Relaxed structures: Pm-3m TiTc(111) on F-43m ZnS(111)A

3 cells of TiTc(111) on 4 of ZnS(111)A, with [11-2] along [10-1]; the film is strained by +0.4% and +0.4% in the plane and −0.4% along its normal. The learned potential PET-MAD placed the film on the substrate, for up to three pairs of terminations. DFT then relaxed up to 6 Å on each side of the interface, with the rest of the substrate held and the rest of the film rigid, and the same atoms of each slab alone.

The interface (32 S, 21 Tc, 21 Ti and 32 Zn atoms), relaxed in r2SCAN+rVV10:
106
Lattice="7.595 0 0 -3.7975 6.5775 0 0 0 50.4" pbc="T T F"
Zn -0.002 6.574 7.478
S 3.798 4.388 8.211
S 1.969 1.057 8.296
S 5.622 1.058 8.288
S 0.003 4.468 8.309
Zn -0.002 2.191 8.879
Zn 3.796 2.352 9.191
Zn -2.036 5.405 9.196
Zn 2.04 5.409 9.194
S 0 2.194 11.286
S 3.797 2.2 11.489
S -1.904 5.479 11.495
S 1.905 5.481 11.492
Zn 0.001 0.033 12.206
Zn 3.798 0.003 12.212
Zn -1.873 3.274 12.204
Zn 1.873 3.276 12.204
S 0 0 14.531
S 3.798 0 14.531
S -1.899 3.289 14.531
S 1.899 3.289 14.531
Zn 1.899 1.096 15.306
Zn 5.696 1.096 15.306
Zn 0 4.385 15.306
Zn 3.797 4.385 15.306
S 1.899 1.096 17.631
S 5.696 1.096 17.631
S 0 4.385 17.631
S 3.797 4.385 17.631
Zn 0 2.192 18.407
Zn 3.797 2.192 18.407
Zn -1.899 5.481 18.407
Zn 1.899 5.481 18.407
S 0 2.192 20.732
S 3.797 2.192 20.732
S -1.899 5.481 20.732
S 1.899 5.481 20.732
Zn 0 0 21.507
Zn 3.798 0 21.507
Zn -1.899 3.289 21.507
Zn 1.899 3.289 21.507
S 0 0 23.833
S 3.798 0 23.833
S -1.899 3.289 23.833
S 1.899 3.289 23.833
Zn 1.899 1.096 24.608
Zn 5.696 1.096 24.608
Zn 0 4.385 24.608
Zn 3.797 4.385 24.608
S 1.914 0.985 26.922
S 5.783 1.164 26.921
S 3.694 4.425 26.921
S -0.001 4.384 26.969
Zn 3.797 2.191 27.473
Zn 0.135 2.204 27.762
Zn -1.956 5.356 27.763
Zn 1.819 5.591 27.762
S 3.796 2.192 29.751
S 0.401 2.193 30.105
S -2.099 5.127 30.107
S 1.69 5.826 30.105
Zn 2.721 0.324 30.917
Zn 5.951 2.195 30.919
Zn 2.716 4.056 30.919
Ti 7.593 0 31.659
Ti 0 4.384 31.665
Ti 3.796 2.192 32.126
Tc 1.255 2.189 32.511
Tc -2.531 4.39 32.512
Tc 1.269 6.569 32.512
Ti -1.222 2.193 33.58
Ti 2.51 4.425 33.58
Ti -1.29 6.538 33.581
Tc 0 0.001 34.322
Tc -0.001 4.386 34.322
Tc 3.797 2.193 34.472
Ti 1.256 2.195 35.307
Ti -2.526 4.397 35.308
Ti 1.272 6.571 35.307
Tc -1.26 2.196 36.175
Tc 2.53 4.393 36.175
Tc -1.268 6.575 36.176
Ti 0.003 0.007 37.048
Ti 3.801 2.2 37.048
Ti 0.003 4.392 37.048
Tc 5.067 0.007 37.935
Tc 1.269 2.2 37.935
Tc -2.528 4.392 37.935
Ti 2.535 0.008 38.828
Ti -1.263 2.201 38.828
Ti 2.535 4.393 38.828
Tc 0.006 0.009 39.71
Tc 3.804 2.201 39.71
Tc 0.006 4.394 39.71
Ti 5.069 0.008 40.54
Ti 1.272 2.201 40.54
Ti -2.526 4.393 40.54
Tc 2.539 0.006 41.614
Tc -1.258 2.199 41.614
Tc 2.539 4.391 41.614
Ti 0.01 0.004 42.279
Ti 3.807 2.197 42.279
Ti 0.01 4.389 42.279
Tc 5.07 0.002 42.943
Tc 1.273 2.194 42.943
Tc -2.525 4.387 42.943

The strained slab of Pm-3m TiTc(111) alone (21 Tc and 21 Ti atoms), relaxed in r2SCAN+rVV10:
42
Lattice="7.595 0 0 -3.7975 6.5775 0 0 0 25.6" pbc="T T F"
Ti 3.798 2.189 7.309
Ti 0.001 4.382 7.309
Ti 3.798 6.574 7.309
Tc 1.264 2.185 8.036
Tc 5.062 4.378 8.036
Tc 1.264 6.57 8.036
Ti 6.329 2.187 8.901
Ti 2.531 4.379 8.901
Ti -1.266 6.572 8.901
Tc 3.797 2.186 9.731
Tc -0.001 4.379 9.731
Tc 3.797 6.571 9.731
Ti 1.266 2.187 10.644
Ti 5.063 4.38 10.644
Ti 1.266 6.572 10.644
Tc 6.33 2.188 11.519
Tc 2.532 4.38 11.519
Tc -1.265 6.573 11.519
Ti 3.798 2.188 12.407
Ti 0.001 4.381 12.407
Ti 3.798 6.573 12.407
Tc 1.267 2.188 13.295
Tc 5.064 4.381 13.295
Tc 1.267 6.573 13.295
Ti 6.33 2.189 14.187
Ti 2.533 4.382 14.187
Ti -1.265 6.574 14.187
Tc 3.801 2.19 15.069
Tc 0.004 4.383 15.069
Tc -3.794 6.575 15.069
Ti 1.269 2.19 15.9
Ti -2.528 4.382 15.9
Ti 1.269 6.575 15.9
Tc -1.261 2.188 16.974
Tc 2.537 4.38 16.974
Tc -1.261 6.573 16.974
Ti 3.805 2.185 17.638
Ti 0.007 4.378 17.638
Ti -3.79 6.57 17.638
Tc 1.271 2.183 18.303
Tc -2.527 4.376 18.303
Tc 1.271 6.568 18.303

The interface (32 S, 21 Tc, 21 Ti and 32 Zn atoms), relaxed in r2SCAN+rVV10:
106
Lattice="7.595 0 0 -3.7975 6.5775 0 0 0 50.4" pbc="T T F"
Zn -0.002 6.574 7.414
S 3.798 4.388 8.147
S 1.969 1.057 8.232
S 5.622 1.058 8.224
S 0.003 4.468 8.245
Zn -0.002 2.191 8.816
Zn 3.796 2.352 9.128
Zn -2.036 5.405 9.133
Zn 2.04 5.409 9.13
S 0 2.194 11.223
S 3.797 2.2 11.426
S -1.904 5.479 11.432
S 1.905 5.481 11.428
Zn 0.001 0.033 12.142
Zn 3.798 0.003 12.148
Zn -1.873 3.274 12.141
Zn 1.873 3.276 12.14
S 0 0 14.467
S 3.798 0 14.467
S -1.899 3.289 14.467
S 1.899 3.289 14.467
Zn 1.899 1.096 15.242
Zn 5.696 1.096 15.242
Zn 0 4.385 15.242
Zn 3.797 4.385 15.242
S 1.899 1.096 17.568
S 5.696 1.096 17.568
S 0 4.385 17.568
S 3.797 4.385 17.568
Zn 0 2.192 18.343
Zn 3.797 2.192 18.343
Zn -1.899 5.481 18.343
Zn 1.899 5.481 18.343
S 0 2.192 20.668
S 3.797 2.192 20.668
S -1.899 5.481 20.668
S 1.899 5.481 20.668
Zn 0 0 21.444
Zn 3.798 0 21.444
Zn -1.899 3.289 21.444
Zn 1.899 3.289 21.444
S 0 0 23.769
S 3.798 0 23.769
S -1.899 3.289 23.769
S 1.899 3.289 23.769
Zn 1.899 1.096 24.544
Zn 5.696 1.096 24.544
Zn 0 4.385 24.544
Zn 3.797 4.385 24.544
S 1.91 1.005 26.863
S 5.764 1.151 26.863
S -0.003 4.382 26.895
S 3.71 4.417 26.862
Zn 3.795 2.192 27.441
Zn 0.1 2.204 27.697
Zn -1.94 5.383 27.697
Zn 1.832 5.561 27.697
S 3.786 2.186 29.772
S 0.453 2.198 30.011
S -2.13 5.066 30.01
S 1.647 5.875 30.01
Zn 2.681 0.279 30.839
Zn 5.992 2.189 30.849
Zn 2.684 4.099 30.848
Tc -0.011 4.385 31.595
Tc 3.788 6.576 31.593
Tc 3.781 2.184 32.125
Ti 1.103 2.194 32.545
Ti -2.47 4.509 32.547
Ti 1.335 6.446 32.545
Tc 2.566 0.076 33.385
Tc 6.238 2.192 33.394
Tc 2.564 4.313 33.394
Ti 7.587 0.001 34.295
Ti -0.009 4.386 34.296
Ti 3.79 2.195 34.547
Tc 1.215 2.192 35.212
Tc -2.519 4.423 35.212
Tc 1.279 6.541 35.212
Ti -1.25 2.198 36.124
Ti 2.514 4.409 36.124
Ti -1.283 6.563 36.122
Tc -0.005 0.008 36.992
Tc 3.793 2.2 36.992
Tc -0.005 4.393 36.992
Ti 5.059 0.008 37.88
Ti 1.261 2.2 37.88
Ti -2.536 4.393 37.88
Tc 2.53 0.008 38.756
Tc -1.267 2.2 38.756
Tc 2.53 4.393 38.756
Ti -0.002 0.009 39.612
Ti 3.796 2.202 39.612
Ti -0.002 4.394 39.612
Tc 5.064 0.01 40.535
Tc 1.267 2.202 40.535
Tc -2.531 4.395 40.535
Ti 2.536 0.01 41.401
Ti -1.261 2.202 41.401
Ti 2.536 4.395 41.401
Tc 0.008 0.005 42.191
Tc 3.805 2.198 42.191
Tc 0.008 4.39 42.191
Ti 5.071 0.005 42.989
Ti 1.273 2.197 42.989
Ti -2.524 4.389 42.989

The strained slab of Pm-3m TiTc(111) alone (21 Tc and 21 Ti atoms), relaxed in r2SCAN+rVV10:
42
Lattice="7.595 0 0 -3.7975 6.5775 0 0 0 25.6" pbc="T T F"
Tc 3.622 1.903 7.333
Tc -0.174 4.672 7.327
Tc -3.474 6.574 7.329
Ti 1.165 2.336 8.016
Ti 4.964 4.226 8.012
Ti 1.44 6.573 8.013
Tc -1.273 6.569 8.466
Tc 6.319 2.186 8.773
Tc 2.521 4.378 8.772
Ti 3.779 2.171 9.743
Ti -0.017 4.395 9.743
Ti -3.786 6.573 9.742
Tc 1.253 2.194 10.582
Tc 5.051 4.375 10.578
Tc 1.264 6.572 10.579
Ti 6.321 2.191 11.495
Ti 2.526 4.384 11.495
Ti -1.273 6.575 11.48
Tc 7.588 0 12.361
Tc 3.791 2.192 12.361
Tc -0.007 4.385 12.361
Ti 5.057 0 13.248
Ti 1.259 2.192 13.248
Ti 5.057 4.385 13.248
Tc 2.528 0 14.125
Tc 6.326 2.192 14.125
Tc 2.528 4.385 14.125
Ti 7.591 0.002 14.98
Ti 3.794 2.194 14.98
Ti -0.004 4.386 14.98
Tc 5.062 0.002 15.903
Tc 1.265 2.195 15.903
Tc -2.533 4.387 15.903
Ti 2.534 0.002 16.77
Ti -1.263 2.194 16.77
Ti 2.534 4.387 16.77
Tc 3.803 2.19 17.559
Tc 0.006 4.382 17.559
Tc -3.792 6.575 17.559
Ti 1.271 2.189 18.358
Ti -2.526 4.382 18.358
Ti 1.271 6.574 18.358

The interface (32 S, 21 Tc, 21 Ti and 32 Zn atoms), relaxed in r2SCAN+rVV10:
106
Lattice="7.595 0 0 -3.7975 6.5775 0 0 0 50.4" pbc="T T F"
S 1.9 1.062 7.437
S -0.032 4.409 7.44
S 3.834 4.409 7.438
Zn -1.897 5.488 8.312
Zn 0.385 2.419 8.371
Zn 3.415 2.419 8.369
Zn 1.9 5.043 8.37
S -0.017 2.185 10.635
S 3.81 2.186 10.634
S 1.898 5.5 10.634
S -1.898 5.483 10.657
Zn -1.901 3.311 11.413
Zn 1.896 3.291 11.426
Zn -3.78 6.568 11.414
Zn -0.018 6.57 11.413
S 0 0 13.742
S 3.798 0 13.742
S -1.899 3.289 13.742
S 1.899 3.289 13.742
Zn 1.899 1.096 14.518
Zn 5.696 1.096 14.518
Zn 0 4.385 14.518
Zn 3.797 4.385 14.518
S 1.899 1.096 16.843
S 5.696 1.096 16.843
S 0 4.385 16.843
S 3.797 4.385 16.843
Zn 0 2.192 17.618
Zn 3.797 2.192 17.618
Zn -1.899 5.481 17.618
Zn 1.899 5.481 17.618
S 0 2.192 19.944
S 3.797 2.192 19.944
S -1.899 5.481 19.944
S 1.899 5.481 19.944
Zn 0 0 20.719
Zn 3.798 0 20.719
Zn -1.899 3.289 20.719
Zn 1.899 3.289 20.719
S 0 0 23.044
S 3.798 0 23.044
S -1.899 3.289 23.044
S 1.899 3.289 23.044
Zn 1.899 1.096 23.82
Zn 5.696 1.096 23.82
Zn 0 4.385 23.82
Zn 3.797 4.385 23.82
S 5.718 0.962 26.132
S 1.978 1.177 26.119
S -0.104 4.358 26.133
S 3.838 4.397 26.19
Zn -0.004 2.142 26.816
Zn 3.928 2.193 26.921
Zn 1.84 5.322 26.918
Zn -1.908 5.615 26.994
S -0.031 1.988 29.111
S 1.532 4.919 29.243
S 4.261 2.141 29.26
S -1.937 5.885 29.289
Zn 6.067 0.44 30.044
Zn 2.073 2.586 30.03
Zn -0.891 3.975 30.048
Zn 3.473 0.275 30.821
S 3.793 4.645 31.497
Ti 0.971 0.4 31.715
Ti 4.946 2.445 31.793
Ti 1.198 4.677 31.811
Tc 6.174 0.289 32.65
Tc 2.395 2.485 32.625
Tc -1.411 4.676 32.582
Ti 3.629 0.285 33.521
Ti -0.141 2.511 33.48
Ti 3.667 4.676 33.812
Tc 1.113 0.308 34.365
Tc 4.927 2.475 34.387
Tc 1.128 4.682 34.395
Ti 2.37 2.46 35.342
Ti -1.38 4.684 35.314
Ti 6.175 0.326 35.35
Tc 3.645 0.296 36.196
Tc -0.146 2.494 36.188
Tc 3.656 4.682 36.269
Ti 1.122 0.3 37.078
Ti 4.919 2.493 37.078
Ti 1.122 4.685 37.078
Tc 6.185 0.3 37.965
Tc 2.388 2.493 37.965
Tc -1.41 4.685 37.965
Ti 3.654 0.301 38.858
Ti -0.144 2.494 38.858
Ti 3.654 4.686 38.858
Tc 1.125 0.302 39.74
Tc 4.922 2.494 39.74
Tc 1.125 4.687 39.74
Ti 6.188 0.301 40.571
Ti 2.39 2.494 40.571
Ti -1.407 4.686 40.571
Tc 3.658 0.299 41.644
Tc -0.14 2.492 41.644
Tc 3.658 4.684 41.644
Ti 1.128 0.297 42.309
Ti 4.926 2.49 42.309
Ti 1.128 4.682 42.309
Tc 6.189 0.295 42.973
Tc 2.392 2.487 42.973
Tc -1.406 4.68 42.973
